Relaxed structures from a DFT study of Cu on Hf's site in HfZrO4 (P-1)

They can include metastable forms and reference structures, such as a clean host or a free molecule. Learned potentials proposed many of the starting structures, and made any amorphous part.

A periodic cell (CuHf23O96Zr24, charge -2, atomic moments summing to 1 μB), relaxed in r2SCAN:
144
Lattice="4.2063 -10.4216 -5.2528 -4.2767 -10.3946 5.2606 -6.9153 -0.0147 -10.4522" pbc="T T T"
Zr -3.544 -10.586 -14.218
O -2.5 -9.07 -12.934
O -4.307 -11.28 -12.254
O -4.325 -6.116 -12.267
Zr -0.902 -10.215 -12.006
Hf -3.156 -12.8 -11.56
Hf -3.131 -7.601 -11.553
O -4.876 -13.862 -11.265
O -4.854 -8.676 -11.257
O -6.713 -11.676 -10.562
O -1.574 -11.708 -10.584
O -6.696 -6.494 -10.565
O -6.64 -1.32 -10.561
O -2.03 -9.144 -10.338
O -3.896 -12.154 -9.649
O -3.887 -6.956 -9.645
Hf -5.625 -13.225 -9.358
Hf -5.616 -8.026 -9.352
Hf -0.468 -8.032 -9.383
Hf -5.59 -2.827 -9.365
Zr -7.834 -15.873 -8.952
Zr -2.746 -15.874 -8.95
Zr -7.853 -10.632 -8.916
Zr -2.701 -10.64 -8.944
Zr -7.823 -5.438 -8.914
Zr -2.692 -5.44 -8.935
Cu -5.361 -18.37 -8.753
O -4.459 -14.744 -8.658
O 0.69 -9.558 -8.692
O -4.426 -9.536 -8.658
O -4.425 -4.352 -8.654
O -6.242 -11.763 -7.95
O -1.121 -11.776 -7.969
O -1.106 -6.576 -7.962
O -6.297 -16.906 -7.889
O -6.248 -6.567 -7.946
O -6.212 -1.367 -7.947
O -1.623 -14.261 -7.728
O -6.761 -14.246 -7.706
O -6.734 -9.06 -7.718
O -1.606 -9.061 -7.728
O -6.727 -3.85 -7.714
O -3.444 -16.48 -7.004
O -8.567 -11.309 -7.013
O -3.42 -11.283 -7.018
O 1.707 -11.288 -7.044
O -3.412 -6.09 -7.014
O -8.535 -6.043 -6.976
Zr -0.015 -10.184 -6.755
Zr -5.189 -15.392 -6.734
Zr -5.167 -10.185 -6.741
Zr -5.161 -5.004 -6.732
Hf -2.277 -18.002 -6.319
Hf -7.401 -12.794 -6.302
Hf -2.256 -12.802 -6.315
Hf -2.242 -7.6 -6.312
O -9.098 -8.699 -6.188
Hf -7.473 -7.629 -6.249
O 1.127 -8.644 -6.068
O -3.997 -19.073 -6.033
O -9.107 -13.892 -6.001
O -3.978 -13.863 -6.029
O -3.961 -8.671 -6.029
O -3.944 -3.485 -6.027
O -0.711 -16.892 -5.351
O -5.835 -16.895 -5.304
O -5.818 -11.697 -5.336
O -0.687 -11.687 -5.347
O -5.8 -6.486 -5.318
O -0.685 -6.485 -5.344
O -6.295 -14.344 -5.091
O -1.16 -14.334 -5.111
O -6.279 -9.148 -5.103
O -1.171 -9.138 -5.112
O -6.272 -3.93 -5.099
O -1.126 -3.932 -5.112
O -3.023 -17.358 -4.416
O -8.121 -12.189 -4.383
O -3.006 -12.152 -4.411
O 2.137 -12.132 -4.439
O 2.107 -6.954 -4.429
O -2.998 -6.95 -4.407
O -2.972 -1.756 -4.413
O -8.085 -7.006 -4.333
Hf 0.417 -8.029 -4.152
Hf -4.732 -13.222 -4.128
Hf 0.423 -13.215 -4.148
Hf -4.732 -8.018 -4.135
Hf -4.702 -2.821 -4.133
Zr -1.829 -15.843 -3.693
Zr -6.965 -10.631 -3.687
Zr -1.814 -10.632 -3.703
Zr -1.798 -5.428 -3.705
O 1.57 -14.737 -3.456
O -3.566 -14.737 -3.427
O -8.676 -9.628 -3.408
O -3.553 -9.538 -3.431
O 1.58 -9.539 -3.449
O -3.53 -4.332 -3.422
O -0.238 -16.965 -2.754
O -5.352 -11.77 -2.707
O -0.227 -11.764 -2.728
O -5.343 -6.557 -2.705
O -0.227 -6.567 -2.731
O -0.766 -19.442 -2.554
O -5.865 -14.26 -2.471
O -0.739 -14.249 -2.494
O -0.725 -9.053 -2.494
O -5.852 -9.045 -2.485
O -0.704 -3.852 -2.493
O -2.561 -16.494 -1.798
O -2.534 -11.272 -1.782
O -2.519 -6.067 -1.778
O -7.649 -11.292 -1.744
Zr -4.264 -15.398 -1.5
Zr 0.834 -15.382 -1.505
Zr -4.271 -10.182 -1.507
Zr 0.883 -10.178 -1.526
Zr -4.252 -4.968 -1.499
Zr 0.889 -4.984 -1.529
Hf -6.495 -12.804 -1.052
Hf -1.361 -12.791 -1.074
Hf -1.348 -7.591 -1.078
Hf -1.319 -2.372 -1.076
Hf -1.336 -18.017 -1.045
O -3.089 -13.864 -0.797
O -3.083 -8.646 -0.818
O -3.049 -3.447 -0.798
O 0.056 -16.764 -0.176
O -4.93 -11.682 -0.09
O -0.48 -19.634 -0.009
O -0.28 -14.273 0.136
O -5.402 -9.124 0.113
O -0.264 -9.115 0.12
O -0.245 -3.929 0.121
O -2.116 -12.149 0.816
O -2.097 -6.949 0.829
Hf -3.829 -13.222 1.118
Hf -3.828 -8.019 1.101
Zr -6.048 -10.621 1.547
O -2.691 -9.571 1.745
O -2.669 -14.735 1.812
O -4.488 -11.766 2.522
Zr -3.391 -10.129 3.757

A periodic cell (CuHf23O96Zr24, atomic moments summing to 0.9 μB), relaxed in r2SCAN:
144
Lattice="4.2063 -10.4216 -5.2528 -4.2767 -10.3946 5.2606 -6.9153 -0.0147 -10.4522" pbc="T T T"
Zr -3.565 -10.613 -14.135
O -2.658 -9.258 -12.776
O -4.379 -11.365 -12.272
O -4.257 -6.113 -12.272
Zr -0.952 -10.162 -12.006
Hf -3.155 -12.813 -11.555
Hf -3.133 -7.675 -11.574
O -4.864 -13.908 -11.248
O -4.889 -8.69 -11.249
O -6.733 -16.859 -10.606
O -6.725 -11.707 -10.558
O -1.601 -11.695 -10.583
O -6.695 -6.499 -10.57
O -6.697 -1.266 -10.554
O -7.112 -19.458 -10.26
O -2.026 -9.128 -10.294
O -3.89 -6.97 -9.656
Cu -5.538 -18.336 -9.619
O -3.913 -12.165 -9.648
Hf -5.633 -13.243 -9.367
Hf -5.607 -8.04 -9.367
Hf -0.467 -8.034 -9.373
Hf -5.596 -2.833 -9.363
Zr -2.702 -5.452 -8.963
Zr -7.826 -15.896 -8.94
Zr -2.736 -15.834 -8.923
Zr -7.846 -10.643 -8.916
Zr -2.708 -10.648 -8.939
Zr -7.82 -5.434 -8.935
O -4.465 -14.768 -8.662
O -4.446 -9.554 -8.651
O 0.703 -9.536 -8.66
O -4.426 -4.342 -8.664
O -6.28 -17.14 -8.037
O -1.128 -11.787 -7.963
O -6.229 -6.569 -7.951
O -1.118 -6.568 -7.979
O -6.274 -11.789 -7.945
O -6.233 -1.403 -7.946
O -6.755 -14.3 -7.716
O -1.647 -14.278 -7.739
O -6.748 -9.064 -7.707
O -1.605 -9.067 -7.71
O -6.732 -3.873 -7.712
O 1.695 -11.313 -7.055
O -3.444 -16.497 -7.025
O -8.564 -11.275 -6.98
O -3.435 -11.3 -7.017
O -8.543 -6.095 -7.021
O -3.421 -6.091 -7.028
Zr -5.182 -15.422 -6.742
Zr -5.158 -10.201 -6.731
Zr -0.025 -10.198 -6.749
Zr -5.14 -4.977 -6.742
Hf -2.284 -18.014 -6.309
Hf -7.394 -12.815 -6.297
Hf -2.272 -12.814 -6.309
Hf -7.335 -7.58 -6.323
Hf -2.25 -7.601 -6.316
O -3.993 -19.085 -6.007
O -9.118 -13.877 -6.016
O -3.997 -13.898 -6.031
O -3.971 -8.676 -6.023
O 1.198 -8.707 -6.028
O -9.092 -8.645 -5.999
O -3.954 -3.459 -6.042
O -5.852 -16.903 -5.356
O -0.682 -6.493 -5.356
O -0.707 -16.899 -5.349
O -5.84 -11.689 -5.33
O -0.702 -11.697 -5.347
O -5.837 -6.484 -5.321
O -6.313 -14.342 -5.099
O -1.171 -14.338 -5.123
O -6.285 -9.128 -5.101
O -1.149 -9.135 -5.11
O -6.266 -3.93 -5.096
O -1.145 -3.929 -5.123
O 2.121 -6.939 -4.46
O -3.032 -17.341 -4.42
O -8.156 -12.156 -4.406
O -3.029 -12.154 -4.421
O 2.117 -12.139 -4.442
O -8.122 -6.983 -4.421
O -3.006 -6.942 -4.419
O -2.992 -1.725 -4.44
Hf 0.41 -13.215 -4.152
Hf -4.755 -13.222 -4.125
Hf -4.719 -8.027 -4.118
Hf 0.417 -8.032 -4.146
Hf -4.702 -2.81 -4.139
Zr -1.838 -15.832 -3.709
Zr -7.006 -10.6 -3.699
Zr -1.827 -10.639 -3.707
Zr -1.801 -5.428 -3.712
O 1.575 -14.737 -3.455
O -3.571 -14.729 -3.418
O -8.758 -9.505 -3.428
O -3.55 -9.53 -3.417
O 1.586 -9.531 -3.429
O -3.533 -4.323 -3.427
O -0.257 -16.976 -2.743
O -5.385 -11.751 -2.72
O -0.25 -11.767 -2.733
O -5.352 -6.558 -2.715
O -0.214 -6.568 -2.736
O -0.754 -19.477 -2.453
O -0.735 -14.254 -2.5
O -5.879 -14.247 -2.478
O -0.729 -9.06 -2.494
O -5.859 -9.046 -2.474
O -0.693 -3.855 -2.498
O -2.563 -16.49 -1.791
O -7.701 -11.269 -1.805
O -2.552 -11.289 -1.787
O -2.524 -6.083 -1.792
Zr -4.294 -15.382 -1.502
Zr 0.856 -15.375 -1.537
Zr -4.28 -10.187 -1.502
Zr 0.855 -10.199 -1.522
Zr -4.251 -4.982 -1.505
Zr 0.903 -4.994 -1.541
Hf -1.378 -17.985 -1.07
Hf -6.515 -12.77 -1.079
Hf -1.375 -12.8 -1.079
Hf -1.354 -7.597 -1.082
Hf -1.341 -2.387 -1.071
O -3.092 -13.873 -0.785
O -3.073 -8.677 -0.78
O -3.057 -3.463 -0.799
O -4.94 -11.682 -0.09
O -0.286 -14.327 0.117
O -0.28 -9.133 0.13
O -0.237 -3.92 0.111
O -5.392 -9.12 0.157
O -2.138 -12.13 0.826
O -2.105 -6.936 0.812
Hf -3.842 -13.233 1.114
Hf -3.822 -8.008 1.114
Zr -6.063 -10.626 1.554
O -2.659 -14.742 1.811
O -2.639 -9.49 1.873
O -4.467 -11.753 2.536
Zr -3.394 -10.19 3.769

A periodic cell (CuHf23O96Zr24, charge +2, atomic moments summing to 0.9 μB), relaxed in r2SCAN:
144
Lattice="4.2063 -10.4216 -5.2528 -4.2767 -10.3946 5.2606 -6.9153 -0.0147 -10.4522" pbc="T T T"
Zr -3.607 -10.662 -14.214
O -2.518 -9.119 -12.854
O -4.305 -6.083 -12.254
O -4.307 -11.28 -12.245
Zr -0.897 -10.291 -11.918
Hf -3.176 -12.82 -11.551
Hf -3.176 -7.582 -11.505
O -4.888 -13.883 -11.277
O -4.862 -8.69 -11.261
O -1.583 -11.721 -10.554
O -6.694 -6.513 -10.56
O -6.687 -1.358 -10.553
O -6.718 -11.705 -10.547
O -2.045 -9.158 -10.314
O -3.901 -12.192 -9.629
O -3.89 -6.952 -9.638
Hf -5.64 -13.238 -9.372
Hf -5.592 -8.057 -9.397
Hf -0.49 -8.042 -9.383
Hf -5.603 -2.835 -9.358
Zr -7.885 -15.873 -8.977
Zr -2.707 -10.656 -8.924
Zr -7.867 -10.635 -8.899
Zr -7.836 -5.428 -8.937
Zr -2.685 -5.432 -8.933
Zr -2.617 -15.684 -8.848
Cu -5.671 -18.631 -8.714
O -4.471 -14.856 -8.748
O -4.437 -9.571 -8.657
O 0.682 -9.54 -8.675
O -4.418 -4.334 -8.637
O -6.362 -17.068 -7.968
O -6.176 -6.563 -7.956
O -1.134 -6.586 -7.97
O -6.301 -11.787 -7.936
O -1.128 -11.809 -7.942
O -6.239 -1.395 -7.932
O -6.723 -14.303 -7.71
O -1.643 -14.293 -7.717
O -6.711 -9.056 -7.749
O -1.626 -9.079 -7.711
O -6.733 -3.877 -7.704
O -3.549 -16.672 -7.232
O 1.697 -11.311 -7.051
O -3.437 -11.306 -6.999
O -8.516 -6.123 -6.979
O -3.436 -6.088 -7.006
O -8.562 -11.209 -6.908
Zr -5.187 -15.429 -6.761
Zr -5.149 -10.222 -6.736
Zr -0.031 -10.197 -6.74
Zr -5.114 -4.937 -6.736
Hf -7.189 -7.564 -6.46
Hf -2.293 -18.034 -6.322
Hf -7.41 -12.817 -6.286
Hf -2.258 -12.804 -6.279
Hf -2.26 -7.609 -6.313
O -3.96 -13.959 -6.051
O -4.005 -19.129 -6.03
O -9.127 -13.87 -6.013
O 1.139 -8.694 -6.036
O -4.033 -8.643 -6.028
O -3.923 -3.454 -6.03
O -8.997 -8.538 -5.922
O -5.851 -16.889 -5.339
O -0.72 -16.921 -5.343
O -5.828 -11.692 -5.323
O -0.695 -11.702 -5.323
O -0.707 -6.502 -5.344
O -6.001 -6.458 -5.229
O -1.17 -14.357 -5.115
O -6.306 -14.338 -5.099
O -6.346 -9.109 -5.111
O -1.194 -9.146 -5.105
O -6.229 -3.888 -5.098
O -1.143 -3.939 -5.119
O -8.867 -7.639 -4.884
O -3.084 -17.312 -4.495
O -8.13 -12.19 -4.373
O -3.031 -12.164 -4.428
O 2.11 -12.166 -4.425
O 2.092 -6.964 -4.436
O -3.04 -6.938 -4.415
O -2.973 -1.728 -4.437
Hf -4.738 -13.254 -4.127
Hf 0.389 -13.242 -4.13
Hf -4.726 -8.037 -4.103
Hf 0.397 -8.046 -4.144
Hf -4.652 -2.791 -4.124
Zr -1.845 -15.862 -3.698
Zr -6.948 -10.656 -3.705
Zr -1.825 -10.645 -3.695
Zr -1.807 -5.44 -3.711
O 1.565 -14.765 -3.453
O -3.562 -14.737 -3.408
O -8.836 -9.699 -3.445
O 1.584 -9.55 -3.438
O -3.566 -9.534 -3.417
O -3.545 -4.337 -3.405
O -0.252 -16.984 -2.75
O -5.368 -11.777 -2.724
O -0.24 -11.778 -2.715
O -5.333 -6.553 -2.682
O -0.23 -6.571 -2.729
O -0.782 -19.471 -2.533
O -5.866 -14.268 -2.477
O -0.746 -14.268 -2.488
O -5.884 -9.06 -2.5
O -0.729 -9.071 -2.493
O -0.716 -3.842 -2.505
O -2.59 -16.539 -1.818
O -7.651 -11.287 -1.778
O -2.555 -11.299 -1.788
O -2.516 -6.094 -1.773
Zr -4.274 -15.411 -1.495
Zr 0.822 -15.396 -1.516
Zr -4.27 -10.193 -1.497
Zr 0.855 -10.21 -1.523
Zr -4.217 -5.016 -1.465
Zr 0.873 -4.992 -1.531
Hf -6.466 -12.802 -1.067
Hf -1.372 -12.803 -1.067
Hf -1.344 -7.613 -1.071
Hf -1.364 -2.413 -1.076
Hf -1.374 -18.027 -1.047
O -3.087 -13.886 -0.769
O -3.057 -8.706 -0.756
O -3.065 -3.472 -0.781
O 0.033 -16.767 -0.191
O -4.928 -11.683 -0.084
O -0.35 -19.624 0.029
O -0.297 -14.282 0.135
O -5.406 -9.125 0.12
O -0.269 -9.144 0.123
O -0.25 -3.946 0.117
O -2.153 -12.104 0.845
O -2.102 -6.939 0.824
Hf -3.85 -13.231 1.109
Hf -3.83 -8.01 1.115
Zr -6.075 -10.601 1.545
O -2.684 -14.732 1.813
O -2.61 -9.427 1.97
O -4.466 -11.734 2.549
Zr -3.504 -10.254 3.746

A periodic cell (CuHf23O96Zr24, charge -3), relaxed in r2SCAN:
144
Lattice="4.2063 -10.4216 -5.2528 -4.2767 -10.3946 5.2606 -6.9153 -0.0147 -10.4522" pbc="T T T"
Zr -3.539 -10.568 -14.195
O -2.681 -9.214 -12.813
O -4.374 -11.349 -12.264
O -4.359 -6.142 -12.262
Zr -0.928 -10.166 -12.038
Hf -3.159 -12.795 -11.561
Hf -3.129 -7.627 -11.558
O -4.867 -13.89 -11.241
O -4.886 -8.678 -11.244
O -6.721 -11.673 -10.553
O -1.583 -11.69 -10.584
O -6.706 -6.491 -10.56
O -6.628 -1.318 -10.553
O -2.02 -9.119 -10.312
O -3.898 -12.143 -9.649
O -3.888 -6.955 -9.647
Hf -5.616 -8.029 -9.354
Hf -0.459 -8.031 -9.373
Hf -5.594 -2.826 -9.359
Hf -5.62 -13.229 -9.347
Zr -2.708 -15.841 -8.957
Zr -7.824 -15.889 -8.926
Zr -7.855 -10.628 -8.911
Zr -2.694 -10.631 -8.946
Zr -7.829 -5.432 -8.918
Zr -2.686 -5.447 -8.941
Cu -5.197 -18.256 -8.728
O 0.704 -9.551 -8.675
O -4.417 -9.529 -8.654
O -4.419 -4.354 -8.66
O -4.453 -14.731 -8.638
O -1.115 -11.758 -7.97
O -6.247 -6.563 -7.95
O -1.095 -6.571 -7.954
O -6.241 -11.762 -7.945
O -6.222 -1.389 -7.94
O -6.333 -16.915 -7.833
O -6.763 -14.244 -7.702
O -1.6 -14.23 -7.716
O -6.715 -9.066 -7.728
O -1.599 -9.054 -7.715
O -6.729 -3.86 -7.711
O -3.428 -16.471 -7.002
O -8.561 -11.308 -7.007
O -3.419 -11.281 -7.018
O 1.709 -11.284 -7.041
O -3.394 -6.084 -7.019
O -8.55 -6.047 -7.014
Zr -5.193 -15.41 -6.734
Zr -5.165 -10.182 -6.735
Zr -0.011 -10.178 -6.748
Zr -5.143 -4.993 -6.734
Hf -2.276 -17.993 -6.317
Hf -7.396 -12.795 -6.296
Hf -2.262 -12.794 -6.308
Hf -7.449 -7.595 -6.269
Hf -2.236 -7.597 -6.306
O -9.067 -8.691 -6.214
O 1.123 -8.636 -6.064
O -3.974 -19.079 -6.005
O -9.106 -13.892 -6.002
O -3.977 -13.862 -6.02
O -3.948 -8.676 -6.026
O -3.934 -3.472 -6.026
O -5.822 -16.898 -5.286
O -0.706 -16.887 -5.349
O -5.821 -11.692 -5.334
O -0.69 -11.682 -5.343
O -5.697 -6.468 -5.34
O -0.68 -6.477 -5.341
O -6.295 -14.347 -5.09
O -1.158 -14.326 -5.103
O -6.277 -9.129 -5.103
O -1.167 -9.135 -5.103
O -6.261 -3.909 -5.101
O -1.125 -3.928 -5.108
O -3.017 -17.347 -4.41
O -8.122 -12.196 -4.381
O -3.011 -12.146 -4.404
O 2.134 -12.132 -4.444
O -2.98 -6.954 -4.399
O 2.108 -6.956 -4.424
O -7.989 -6.879 -4.446
O -2.966 -1.745 -4.409
Hf -4.74 -13.218 -4.127
Hf 0.43 -13.207 -4.146
Hf -4.73 -8.005 -4.138
Hf 0.417 -8.026 -4.146
Hf -4.695 -2.799 -4.135
Zr -1.821 -15.838 -3.689
Zr -6.996 -10.615 -3.675
Zr -1.82 -10.626 -3.697
Zr -1.799 -5.422 -3.701
O 1.565 -14.731 -3.455
O -3.56 -14.728 -3.42
O -8.707 -9.641 -3.402
O -3.555 -9.534 -3.428
O 1.554 -9.55 -3.45
O -3.53 -4.324 -3.426
O -0.239 -16.965 -2.751
O -5.351 -11.763 -2.704
O -0.246 -11.767 -2.727
O -0.232 -6.566 -2.729
O -5.329 -6.545 -2.705
O -0.76 -19.437 -2.551
O -5.865 -14.253 -2.471
O -0.738 -14.249 -2.481
O -0.735 -9.052 -2.487
O -5.858 -9.032 -2.486
O -0.702 -3.848 -2.491
O -2.563 -16.487 -1.793
O -2.539 -11.268 -1.772
O -2.516 -6.055 -1.772
O -7.654 -11.287 -1.738
Zr -4.266 -15.39 -1.498
Zr 0.833 -15.385 -1.497
Zr -4.279 -10.175 -1.511
Zr 0.878 -10.186 -1.524
Zr -4.248 -4.958 -1.494
Zr 0.893 -4.987 -1.527
Hf -6.493 -12.786 -1.057
Hf -1.361 -12.789 -1.064
Hf -1.354 -7.589 -1.078
Hf -1.312 -2.36 -1.066
Hf -1.332 -18.014 -1.034
O -3.088 -13.859 -0.79
O -3.09 -8.638 -0.821
O -3.046 -3.439 -0.8
O 0.052 -16.754 -0.17
O -4.925 -11.674 -0.087
O -0.485 -19.633 -0.009
O -5.399 -9.12 0.117
O -0.283 -9.113 0.126
O -0.245 -3.923 0.122
O -0.281 -14.266 0.15
O -2.119 -12.15 0.827
O -2.103 -6.946 0.826
Hf -3.831 -13.22 1.126
Hf -3.829 -8.017 1.104
Zr -6.038 -10.614 1.555
O -2.697 -9.575 1.741
O -2.669 -14.733 1.816
O -4.484 -11.762 2.53
Zr -3.379 -10.111 3.774

A periodic cell (CuHf23O96Zr24, charge -3), relaxed in r2SCAN:
144
Lattice="4.2063 -10.4216 -5.2528 -4.2767 -10.3946 5.2606 -6.9153 -0.0147 -10.4522" pbc="T T T"
Zr -3.538 -10.57 -14.194
O -2.66 -9.196 -12.824
O -4.367 -11.341 -12.264
O -4.367 -6.145 -12.264
Zr -0.924 -10.166 -12.04
Hf -3.158 -12.796 -11.563
Hf -3.129 -7.623 -11.56
O -4.868 -13.888 -11.246
O -4.884 -8.68 -11.245
O -6.721 -11.675 -10.556
O -1.582 -11.692 -10.587
O -6.709 -6.493 -10.561
O -6.63 -1.316 -10.555
O -2.023 -9.122 -10.314
O -3.898 -12.144 -9.651
O -3.89 -6.955 -9.647
Hf -5.621 -13.229 -9.351
Hf -5.616 -8.03 -9.355
Hf -0.461 -8.032 -9.376
Hf -5.593 -2.827 -9.361
Cu -5.331 -18.285 -8.956
Zr -2.716 -15.847 -8.957
Zr -7.825 -15.888 -8.923
Zr -7.854 -10.629 -8.912
Zr -2.695 -10.633 -8.948
Zr -7.83 -5.434 -8.919
Zr -2.686 -5.447 -8.943
O 0.702 -9.553 -8.681
O -4.419 -9.53 -8.655
O -4.421 -4.356 -8.661
O -4.455 -14.731 -8.641
O -1.116 -11.759 -7.973
O -6.248 -6.564 -7.951
O -1.095 -6.572 -7.957
O -6.241 -11.76 -7.949
O -6.223 -1.39 -7.942
O -6.338 -16.907 -7.834
O -6.766 -14.24 -7.707
O -1.599 -14.231 -7.718
O -6.719 -9.066 -7.728
O -1.599 -9.055 -7.717
O -6.73 -3.861 -7.713
O -3.429 -16.47 -7.004
O -8.561 -11.307 -7.007
O -3.419 -11.282 -7.02
O 1.708 -11.285 -7.043
O -8.551 -6.051 -7.015
O -3.394 -6.085 -7.019
Zr -0.013 -10.18 -6.751
Zr -5.197 -15.416 -6.742
Zr -5.165 -10.184 -6.737
Zr -5.143 -4.993 -6.735
Hf -2.28 -17.993 -6.322
Hf -7.396 -12.796 -6.297
Hf -2.265 -12.797 -6.31
Hf -7.443 -7.595 -6.269
Hf -2.237 -7.599 -6.308
O -9.071 -8.69 -6.194
O 1.125 -8.638 -6.067
O -3.984 -19.072 -6.016
O -9.108 -13.893 -6.004
O -3.979 -13.863 -6.022
O -3.947 -8.678 -6.027
O -3.935 -3.472 -6.029
O -0.708 -16.888 -5.352
O -5.825 -16.901 -5.287
O -5.822 -11.694 -5.338
O -0.691 -11.683 -5.346
O -5.7 -6.472 -5.344
O -0.68 -6.478 -5.344
O -6.297 -14.351 -5.094
O -1.158 -14.328 -5.105
O -6.276 -9.13 -5.106
O -1.166 -9.136 -5.105
O -6.262 -3.911 -5.104
O -1.125 -3.93 -5.111
O -3.018 -17.35 -4.413
O -8.12 -12.204 -4.381
O -3.012 -12.147 -4.406
O 2.134 -12.131 -4.444
O -2.98 -6.956 -4.401
O 2.107 -6.954 -4.429
O -7.992 -6.884 -4.442
O -2.965 -1.749 -4.409
Hf -4.742 -13.219 -4.132
Hf 0.429 -13.208 -4.148
Hf -4.73 -8.007 -4.14
Hf 0.418 -8.026 -4.149
Hf -4.697 -2.801 -4.137
Zr -1.824 -15.839 -3.693
Zr -7.003 -10.612 -3.677
Zr -1.82 -10.628 -3.699
Zr -1.8 -5.423 -3.703
O 1.564 -14.732 -3.457
O 1.558 -9.548 -3.45
O -3.561 -14.728 -3.422
O -8.712 -9.652 -3.406
O -3.554 -9.534 -3.43
O -3.53 -4.327 -3.428
O -0.242 -16.965 -2.753
O -5.351 -11.766 -2.704
O -0.245 -11.768 -2.729
O -0.234 -6.568 -2.732
O -5.331 -6.548 -2.706
O -0.76 -19.439 -2.55
O -5.866 -14.255 -2.473
O -0.739 -14.25 -2.484
O -0.734 -9.053 -2.49
O -5.859 -9.033 -2.488
O -0.705 -3.848 -2.492
O -2.563 -16.487 -1.796
O -2.539 -11.27 -1.775
O -2.518 -6.058 -1.775
O -7.65 -11.282 -1.734
Zr -4.267 -15.39 -1.5
Zr 0.832 -15.386 -1.499
Zr -4.281 -10.179 -1.514
Zr 0.878 -10.186 -1.525
Zr -4.25 -4.96 -1.497
Zr 0.889 -4.987 -1.528
Hf -6.493 -12.787 -1.059
Hf -1.362 -12.79 -1.067
Hf -1.356 -7.59 -1.08
Hf -1.313 -2.36 -1.068
Hf -1.335 -18.013 -1.038
O -3.089 -13.86 -0.791
O -3.09 -8.642 -0.821
O -3.046 -3.441 -0.801
O 0.062 -16.764 -0.168
O -4.925 -11.676 -0.088
O -0.48 -19.627 -0.004
O -0.281 -14.271 0.146
O -5.401 -9.122 0.115
O -0.283 -9.115 0.124
O -0.247 -3.924 0.12
O -2.119 -12.15 0.825
O -2.106 -6.946 0.823
Hf -3.832 -13.221 1.124
Hf -3.831 -8.018 1.101
Zr -6.039 -10.616 1.552
O -2.693 -9.57 1.747
O -2.671 -14.733 1.817
O -4.483 -11.763 2.528
Zr -3.378 -10.114 3.772

A periodic cell (CuHf11O48Zr12, charge -3), relaxed in r2SCAN:
72
Lattice="-6.0065 5.1987 -5.2178 -6.0416 -5.2094 -5.2139 -3.3502 0.0228 10.493" pbc="T T T"
O -8.532 -0.883 -6.98
Zr -10.26 0.263 -6.759
Hf -7.335 -2.403 -6.267
Hf -7.337 2.844 -6.272
O -9.055 1.764 -5.996
O -10.954 -1.26 -5.317
O -6.433 -3.991 -5.198
O -6.268 1.317 -5.077
O -11.365 1.31 -5.032
O -8.148 -1.752 -4.376
O -8.076 3.489 -4.383
Hf -9.85 -2.821 -4.134
Hf -9.788 2.395 -4.086
Zr -6.885 -0.28 -3.68
Zr -12.064 -0.205 -3.672
O -8.625 0.878 -3.393
O -10.482 -1.361 -2.709
O -5.32 3.833 -2.711
O -5.405 -1.294 -2.594
O -10.934 1.351 -2.455
O -5.845 1.372 -2.476
O -5.993 -3.966 -2.32
O -12.778 -0.872 -1.756
O -7.708 -0.914 -1.764
O -2.5 -0.85 -1.768
O -7.659 4.301 -1.774
Zr -9.379 0.226 -1.483
Zr -4.268 0.195 -1.512
Hf -6.46 -2.396 -1.071
Hf -6.466 2.835 -1.074
O -8.234 -3.436 -0.785
O -8.177 1.734 -0.772
O -3.099 1.781 -0.818
O -10.058 -1.274 -0.091
O -4.89 -1.273 -0.046
O -5.398 1.271 0.132
O -10.499 1.294 0.166
O -7.232 -1.742 0.847
O -7.193 3.445 0.849
O -12.347 -1.775 0.861
Hf -8.972 -2.802 1.114
Hf -8.944 2.407 1.124
Zr -0.836 -0.127 1.516
Zr -11.228 -0.194 1.59
Zr -6.047 -0.22 1.553
O -7.82 -4.365 1.756
O -7.782 0.88 1.813
O -2.661 0.87 1.796
O -12.934 0.781 1.856
O -4.465 -1.352 2.54
O -9.572 -1.332 2.523
O -9.557 3.858 2.557
O -10.075 -3.794 2.74
O -4.957 1.366 2.746
O -10.082 1.387 2.792
O -6.76 -0.826 3.466
Zr -3.344 0.23 3.728
Zr -8.508 -4.909 3.778
Zr -8.521 0.233 3.764
Hf -5.634 -2.366 4.207
Hf -5.584 2.829 4.165
O -7.285 -3.457 4.269
O -7.307 1.761 4.451
O -3.915 -1.256 5.135
O -9.252 -1.157 5.114
O -9.084 3.95 5.175
O -4.502 1.289 5.35
O -6.217 -1.67 6.036
Cu -7.854 -2.757 6.409
Hf -8.051 2.407 6.373
Zr -5.141 -0.217 6.773
O -6.895 0.884 7.066
